Relaxed structures: P63mc CdSe(11-20) on I-42d CuGaSe2(101)

2 cells of CdSe(11-20) on 3 of CuGaSe2(101), with [0001] along [11-1]; the film is strained by +2.0% and −3.7% in the plane and +0.8% along its normal. The learned potential PET-MAD placed the film on the substrate, for up to three pairs of terminations. DFT then relaxed up to 6 Å on each side of the interface, with the rest of the substrate held and the rest of the film rigid, and the same atoms of each slab alone.

The interface (44 Cd, 30 Cu, 30 Ga and 104 Se atoms), relaxed in r2SCAN+rVV10:
208
Lattice="-2.7971 6.1885 0 -13.9858 -6.1885 0 0 0 61.44" pbc="T T F"
Se -15.368 -0.883 6.858
Se -9.774 -0.883 6.858
Se -4.179 -0.883 6.858
Se -12.672 -3.274 7.869
Se -9.874 2.914 7.869
Se -4.28 2.914 7.869
Ga -14.379 0.838 8.046
Ga -8.784 0.838 8.046
Ga -3.19 0.838 8.046
Ga -11.201 -1.532 8.643
Ga -5.606 -1.532 8.643
Ga -2.809 4.657 8.643
Se -12.502 0.423 9.422
Se -6.907 0.423 9.422
Se -1.313 0.423 9.422
Cu -13.873 -3.852 9.862
Cu -11.076 2.336 9.862
Cu -5.482 2.336 9.862
Se -15.382 -2.083 10.559
Se -9.787 -2.083 10.559
Se -6.99 4.105 10.559
Cu -14.018 -0.21 11.175
Cu -8.424 -0.21 11.175
Cu -2.829 -0.21 11.175
Se -12.592 -4.522 11.793
Se -9.795 1.666 11.793
Se -4.201 1.666 11.793
Ga -11.189 -2.662 12.434
Ga -8.392 3.527 12.434
Ga -2.797 3.527 12.434
Se -12.609 -0.798 13.058
Se -7.015 -0.798 13.058
Se -4.217 5.39 13.058
Ga -13.986 -5.124 13.682
Ga -11.189 1.065 13.682
Ga -5.594 1.065 13.682
Se -9.79 -3.251 14.325
Se -6.993 2.938 14.325
Se -1.399 2.938 14.325
Cu -13.986 -1.397 14.93
Cu -8.392 -1.397 14.93
Cu -5.594 4.791 14.93
Se -15.363 0.466 15.553
Se -9.768 0.466 15.553
Se -4.174 0.466 15.553
Cu -11.189 -3.859 16.177
Cu -8.392 2.329 16.177
Cu -2.797 2.329 16.177
Se -12.587 -2.006 16.782
Se -6.993 -2.006 16.782
Se -4.196 4.183 16.782
Ga -11.189 -0.133 17.425
Ga -5.594 -0.133 17.425
Ga -2.797 6.055 17.425
Se -12.609 1.73 18.048
Se -7.014 1.73 18.048
Se -1.42 1.73 18.048
Ga -13.986 -2.595 18.672
Ga -8.392 -2.595 18.672
Ga -5.594 3.593 18.672
Se -15.384 -0.722 19.315
Se -9.79 -0.722 19.315
Se -4.196 -0.722 19.315
Cu -13.986 1.131 19.92
Cu -8.392 1.131 19.92
Cu -2.797 1.131 19.92
Se -12.566 -3.194 20.544
Se -9.768 2.994 20.544
Se -4.174 2.994 20.544
Cu -11.189 -1.331 21.167
Cu -5.594 -1.331 21.167
Cu -2.797 4.858 21.167
Se -12.587 0.523 21.772
Se -6.993 0.523 21.772
Se -1.399 0.523 21.772
Ga -13.986 -3.793 22.415
Ga -11.189 2.396 22.415
Ga -5.594 2.396 22.415
Se -15.406 -1.93 23.039
Se -9.812 -1.93 23.039
Se -7.014 4.259 23.039
Ga -13.986 -0.066 23.662
Ga -8.392 -0.066 23.662
Ga -2.797 -0.066 23.662
Se -12.587 -4.382 24.305
Se -9.79 1.806 24.305
Se -4.196 1.806 24.305
Cu -11.189 -2.529 24.91
Cu -8.392 3.66 24.91
Cu -2.797 3.66 24.91
Se -12.566 -0.665 25.534
Se -6.971 -0.665 25.534
Se -4.174 5.523 25.534
Cu -13.978 -5.005 26.155
Cu -5.531 1.144 26.196
Cu -11.153 1.164 26.18
Se -9.744 -3.125 26.694
Se -6.966 2.997 26.72
Se -1.382 3.036 26.755
Ga -13.976 -1.287 27.416
Ga -8.386 -1.242 27.395
Ga -5.619 4.893 27.372
Se -15.354 0.623 27.998
Se -9.821 0.581 28.087
Se -4.214 0.564 28.118
Ga -11.166 -3.631 28.558
Ga -8.308 2.441 28.652
Ga -2.724 2.409 28.676
Se -6.781 -1.716 29.169
Se -4.152 4.314 29.198
Se -12.579 -1.83 29.349
Cu -0.266 0.237 29.529
Cu -11.149 0.118 30.013
Cu -5.555 0.23 30.105
Cu -8.317 -2.935 30.222
Se -9.987 -4.355 30.483
Cu -5.439 2.952 30.593
Se -7.365 1.673 30.691
Se -1.585 1.756 30.674
Cu -13.477 -3.44 30.833
Se -5.096 -0.703 32.366
Se -11.001 -0.199 32.479
Cd -10.369 -2.716 32.75
Se -4.148 3.509 32.659
Se -12.463 -4.312 32.815
Cd -3.227 1.065 32.8
Cd -13.547 -0.124 33.035
Cd -6.739 3.23 32.972
Cd -6.586 -0.723 34.533
Se -8.547 -2.583 34.667
Cd -10.278 1.18 34.657
Se -7.696 1.653 34.812
Se -14.73 -1.503 34.912
Se -1.757 0.635 34.95
Cd -3.4 4.467 34.955
Cd -13.702 -3.924 35.072
Cd -9.995 -2.336 36.891
Se -5.286 -0.975 36.89
Se -11.142 0.05 36.916
Cd -13.764 -0.28 37.039
Cd -6.917 2.862 37.022
Se -4.295 3.141 37.044
Se -12.024 -4.049 37.079
Cd -3.274 0.708 37.079
Cd -13.631 -3.902 39.165
Se -8.648 -2.53 39.165
Se -14.728 -1.507 39.163
Cd -6.638 -0.808 39.165
Se -1.655 0.565 39.165
Cd -10.363 1.258 39.163
Se -7.735 1.588 39.163
Cd -3.37 4.352 39.163
Se -12.144 -4.077 41.345
Cd -10.134 -2.355 41.345
Se -5.151 -0.982 41.345
Cd -13.859 -0.29 41.344
Se -11.231 0.04 41.344
Cd -3.142 0.74 41.345
Cd -6.866 2.805 41.344
Se -4.239 3.135 41.344
Cd -13.631 -3.902 43.526
Se -8.648 -2.53 43.526
Se -14.728 -1.507 43.525
Cd -6.638 -0.808 43.526
Se -1.655 0.565 43.526
Cd -10.363 1.258 43.525
Se -7.735 1.588 43.525
Cd -3.37 4.352 43.525
Se -12.144 -4.077 45.707
Cd -10.134 -2.355 45.706
Se -5.151 -0.982 45.707
Cd -13.859 -0.29 45.705
Se -11.231 0.04 45.705
Cd -3.142 0.74 45.706
Cd -6.866 2.805 45.705
Se -4.239 3.135 45.705
Cd -13.631 -3.902 47.887
Se -8.648 -2.53 47.887
Se -14.728 -1.507 47.886
Cd -6.638 -0.808 47.887
Se -1.655 0.565 47.887
Cd -10.363 1.258 47.886
Se -7.735 1.588 47.886
Cd -3.37 4.352 47.886
Cd -10.168 -2.341 50.017
Cd -13.852 -0.26 50.021
Cd -3.175 0.754 50.017
Cd -6.859 2.834 50.021
Se -12.175 -4.06 50.091
Se -5.182 -0.965 50.091
Se -11.226 0.076 50.09
Se -4.234 3.17 50.09
Se -8.68 -2.51 52.199
Se -14.718 -1.473 52.204
Se -1.688 0.584 52.199
Se -7.726 1.621 52.204
Cd -13.633 -3.893 52.327
Cd -6.641 -0.798 52.327
Cd -10.369 1.269 52.323
Cd -3.377 4.363 52.323
Cd -10.668 -2.225 53.87
Cd -13.59 0.185 53.878
Cd -3.675 0.869 53.87
Cd -6.597 3.279 53.878
Se -12.318 -4.056 54.58
Se -5.325 -0.961 54.58
Se -11.126 0.201 54.586
Se -4.133 3.296 54.586

The strained slab of P63mc CdSe(11-20) alone (44 Cd and 44 Se atoms), relaxed in r2SCAN+rVV10:
88
Lattice="-2.7971 6.1885 0 -13.9858 -6.1885 0 0 0 35.84" pbc="T T F"
Se -12.316 -4.061 6.863
Se -5.324 -0.968 6.863
Se -11.121 0.198 6.86
Se -4.128 3.291 6.86
Cd -10.666 -2.229 7.57
Cd -13.585 0.187 7.573
Cd -3.674 0.864 7.57
Cd -6.592 3.281 7.572
Cd -13.627 -3.9 9.119
Cd -6.634 -0.806 9.119
Cd -10.356 1.267 9.12
Cd -3.362 4.361 9.12
Se -8.679 -2.515 9.241
Se -14.71 -1.477 9.242
Se -1.686 0.581 9.241
Se -7.716 1.618 9.241
Se -11.219 0.067 11.349
Se -4.226 3.16 11.349
Se -12.17 -4.07 11.355
Cd -10.16 -2.352 11.425
Se -5.178 -0.976 11.355
Cd -13.841 -0.27 11.429
Cd -3.167 0.742 11.426
Cd -6.848 2.823 11.429
Cd -13.628 -3.918 13.558
Se -8.644 -2.546 13.558
Se -14.725 -1.523 13.557
Cd -6.635 -0.824 13.558
Se -1.651 0.549 13.558
Cd -10.359 1.242 13.557
Se -7.732 1.571 13.557
Cd -3.366 4.336 13.557
Se -12.141 -4.093 15.739
Cd -10.131 -2.371 15.739
Se -5.148 -0.999 15.739
Cd -13.856 -0.306 15.738
Se -11.228 0.024 15.738
Cd -3.138 0.724 15.739
Cd -6.863 2.789 15.738
Se -4.235 3.119 15.738
Cd -13.628 -3.918 17.919
Se -8.644 -2.546 17.92
Se -14.725 -1.523 17.918
Cd -6.635 -0.824 17.919
Se -1.651 0.549 17.92
Cd -10.359 1.242 17.918
Se -7.732 1.571 17.918
Cd -3.366 4.336 17.918
Se -12.141 -4.093 20.1
Cd -10.131 -2.371 20.1
Se -5.148 -0.999 20.1
Cd -13.856 -0.306 20.099
Se -11.228 0.024 20.099
Cd -3.138 0.724 20.1
Cd -6.863 2.789 20.099
Se -4.235 3.119 20.099
Cd -13.628 -3.918 22.281
Se -8.644 -2.546 22.281
Se -14.725 -1.523 22.28
Cd -6.635 -0.824 22.281
Se -1.651 0.549 22.281
Cd -10.359 1.242 22.28
Se -7.732 1.571 22.28
Cd -3.366 4.336 22.28
Cd -10.164 -2.357 24.411
Cd -13.848 -0.276 24.415
Cd -3.171 0.738 24.411
Cd -6.855 2.818 24.415
Se -12.171 -4.076 24.485
Se -5.179 -0.982 24.485
Se -11.223 0.06 24.483
Se -4.23 3.154 24.483
Se -8.677 -2.526 26.593
Se -14.715 -1.489 26.598
Se -1.684 0.568 26.593
Se -7.722 1.605 26.598
Cd -13.63 -3.909 26.721
Cd -6.637 -0.814 26.721
Cd -10.366 1.253 26.717
Cd -3.373 4.347 26.717
Cd -10.664 -2.241 28.264
Cd -13.587 0.169 28.272
Cd -3.671 0.853 28.264
Cd -6.594 3.263 28.272
Se -12.314 -4.072 28.974
Se -5.321 -0.977 28.974
Se -11.123 0.185 28.98
Se -4.13 3.28 28.98

The interface (44 Cd, 30 Cu, 30 Ga and 104 Se atoms), relaxed in r2SCAN+rVV10:
208
Lattice="-2.7971 6.1885 0 -13.9858 -6.1885 0 0 0 61.44" pbc="T T F"
Se -12.968 1.667 6.817
Se -7.374 1.667 6.817
Se -1.78 1.667 6.817
Cu -14.066 -5.806 7.507
Cu -11.269 0.382 7.507
Cu -5.675 0.382 7.507
Cu -14.308 -3.24 8.102
Cu -8.714 -3.24 8.102
Cu -5.917 2.949 8.102
Se -15.28 -0.962 8.4
Se -9.686 -0.962 8.4
Se -4.092 -0.962 8.4
Ga -13.901 1.01 8.908
Ga -8.307 1.01 8.908
Ga -2.712 1.01 8.908
Se -12.566 -3.348 9.653
Se -9.768 2.841 9.653
Se -4.174 2.84 9.653
Ga -11.184 -1.436 10.25
Ga -5.59 -1.436 10.25
Ga -2.793 4.752 10.25
Se -12.591 0.419 10.888
Se -6.996 0.419 10.888
Se -1.402 0.419 10.888
Cu -13.991 -3.923 11.492
Cu -11.194 2.265 11.492
Cu -5.6 2.265 11.492
Se -15.363 -2.063 12.115
Se -9.768 -2.063 12.115
Se -6.971 4.126 12.115
Cu -13.986 -0.2 12.739
Cu -8.392 -0.199 12.739
Cu -2.797 -0.199 12.739
Se -12.587 -4.535 13.343
Se -9.79 1.654 13.343
Se -4.196 1.654 13.343
Ga -11.189 -2.662 13.987
Ga -8.392 3.527 13.987
Ga -2.797 3.527 13.987
Se -12.609 -0.798 14.61
Se -7.015 -0.798 14.61
Se -4.217 5.39 14.61
Ga -13.986 -5.124 15.234
Ga -11.189 1.065 15.234
Ga -5.594 1.065 15.234
Se -9.79 -3.251 15.877
Se -6.993 2.938 15.877
Se -1.399 2.938 15.877
Cu -13.986 -1.397 16.482
Cu -8.392 -1.397 16.482
Cu -5.594 4.791 16.482
Se -15.363 0.466 17.105
Se -9.768 0.466 17.105
Se -4.174 0.466 17.105
Cu -11.189 -3.859 17.729
Cu -8.392 2.329 17.729
Cu -2.797 2.329 17.729
Se -12.587 -2.006 18.334
Se -6.993 -2.006 18.334
Se -4.196 4.183 18.334
Ga -11.189 -0.133 18.977
Ga -5.594 -0.133 18.977
Ga -2.797 6.055 18.977
Se -12.609 1.73 19.601
Se -7.014 1.73 19.601
Se -1.42 1.73 19.601
Ga -13.986 -2.595 20.224
Ga -8.392 -2.595 20.224
Ga -5.594 3.593 20.224
Se -15.384 -0.722 20.867
Se -9.79 -0.722 20.867
Se -4.196 -0.722 20.867
Cu -13.986 1.131 21.472
Cu -8.392 1.131 21.472
Cu -2.797 1.131 21.472
Se -12.566 -3.194 22.096
Se -9.768 2.994 22.096
Se -4.174 2.994 22.096
Cu -11.189 -1.331 22.719
Cu -5.594 -1.331 22.719
Cu -2.797 4.858 22.719
Se -12.587 0.523 23.324
Se -6.993 0.523 23.324
Se -1.399 0.523 23.324
Ga -13.986 -3.793 23.967
Ga -11.189 2.396 23.967
Ga -5.594 2.396 23.967
Se -15.406 -1.93 24.591
Se -9.812 -1.93 24.591
Se -7.014 4.259 24.591
Ga -13.986 -0.066 25.215
Ga -8.392 -0.066 25.215
Ga -2.797 -0.066 25.215
Se -12.567 -4.374 25.849
Se -9.78 1.803 25.861
Se -4.188 1.819 25.85
Cu -11.162 -2.52 26.501
Cu -8.373 3.645 26.478
Cu -2.769 3.656 26.505
Se -6.963 -0.679 27.077
Se -12.577 -0.644 27.056
Se -4.172 5.527 27.091
Cu -13.865 -5.081 27.724
Cu -5.618 1.216 27.678
Cu -11.082 1.128 27.754
Se -9.734 -3.212 28.298
Se -15.217 -3.127 28.251
Se -7.002 3.055 28.366
Ga -8.395 -1.27 28.946
Ga -2.828 -1.229 28.955
Ga -14.028 -1.083 28.96
Se -4.311 0.575 29.561
Ga -3.113 2.576 29.555
Se -12.686 -5.518 29.748
Se -9.781 0.53 29.668
Ga -11.243 -3.616 30.148
Ga -8.413 2.378 30.235
Se -12.223 -1.456 30.455
Se -4.052 4.374 30.714
Se -7.272 -2.187 30.879
Se -7.405 1.771 32.426
Se -10.743 -4.028 32.576
Se -14.99 -2.099 32.719
Cd -6.144 -0.59 32.653
Cd -12.989 -0.442 32.832
Se -3.626 -0.187 32.773
Cd -5.52 3.573 32.905
Cd -13.315 -3.988 33.17
Cd -9.094 1.724 34.544
Se -11.06 -0.132 34.643
Cd -9.851 -2.479 34.671
Se -7.271 -2.019 34.689
Se -14.296 -5.439 35.082
Cd -16.02 -1.679 35.058
Cd -2.982 0.602 35.113
Se -4.162 2.972 35.064
Se -10.701 -3.693 36.905
Cd -12.413 0.079 36.936
Se -7.758 1.42 36.88
Cd -6.604 -0.948 37.001
Cd -13.317 -4.069 37.094
Se -14.406 -1.666 37.129
Cd -5.728 3.092 37.142
Se -3.981 -0.685 37.159
Se -14.341 -5.286 39.199
Cd -9.975 -2.521 39.2
Se -7.348 -2.191 39.199
Cd -16.041 -1.492 39.201
Se -11.057 -0.12 39.201
Cd -2.982 0.573 39.2
Cd -9.048 1.602 39.201
Se -4.064 2.974 39.201
Cd -13.472 -4.069 41.38
Se -10.844 -3.738 41.38
Se -14.554 -1.667 41.381
Cd -6.479 -0.974 41.38
Se -3.851 -0.644 41.38
Cd -12.544 0.055 41.381
Se -7.561 1.427 41.381
Cd -5.551 3.149 41.381
Se -14.341 -5.286 43.561
Cd -9.975 -2.521 43.561
Se -7.348 -2.191 43.561
Cd -16.041 -1.492 43.562
Se -11.057 -0.12 43.562
Cd -2.982 0.573 43.561
Cd -9.048 1.602 43.562
Se -4.064 2.974 43.562
Cd -13.472 -4.069 45.741
Se -10.844 -3.738 45.741
Se -14.554 -1.667 45.743
Cd -6.479 -0.974 45.741
Se -3.851 -0.644 45.741
Cd -12.544 0.055 45.743
Se -7.561 1.427 45.743
Cd -5.551 3.149 45.743
Se -14.341 -5.286 47.922
Cd -9.975 -2.521 47.922
Se -7.348 -2.191 47.922
Cd -16.041 -1.492 47.923
Se -11.057 -0.12 47.923
Cd -2.982 0.573 47.922
Cd -9.048 1.602 47.923
Se -4.064 2.974 47.923
Cd -13.464 -4.039 50.057
Se -10.839 -3.703 50.126
Se -14.585 -1.65 50.127
Cd -6.471 -0.945 50.057
Se -3.846 -0.609 50.126
Cd -12.577 0.069 50.053
Se -7.592 1.444 50.127
Cd -5.584 3.163 50.053
Se -14.331 -5.252 52.24
Se -7.338 -2.158 52.24
Se -11.09 -0.1 52.235
Se -4.097 2.994 52.235
Cd -9.982 -2.51 52.359
Cd -16.043 -1.483 52.363
Cd -2.989 0.584 52.359
Cd -9.05 1.611 52.363
Cd -13.203 -3.594 53.914
Cd -6.21 -0.499 53.914
Cd -13.077 0.185 53.906
Cd -6.085 3.279 53.906
Se -10.739 -3.578 54.622
Se -14.727 -1.646 54.616
Se -3.746 -0.483 54.622
Se -7.735 1.448 54.616
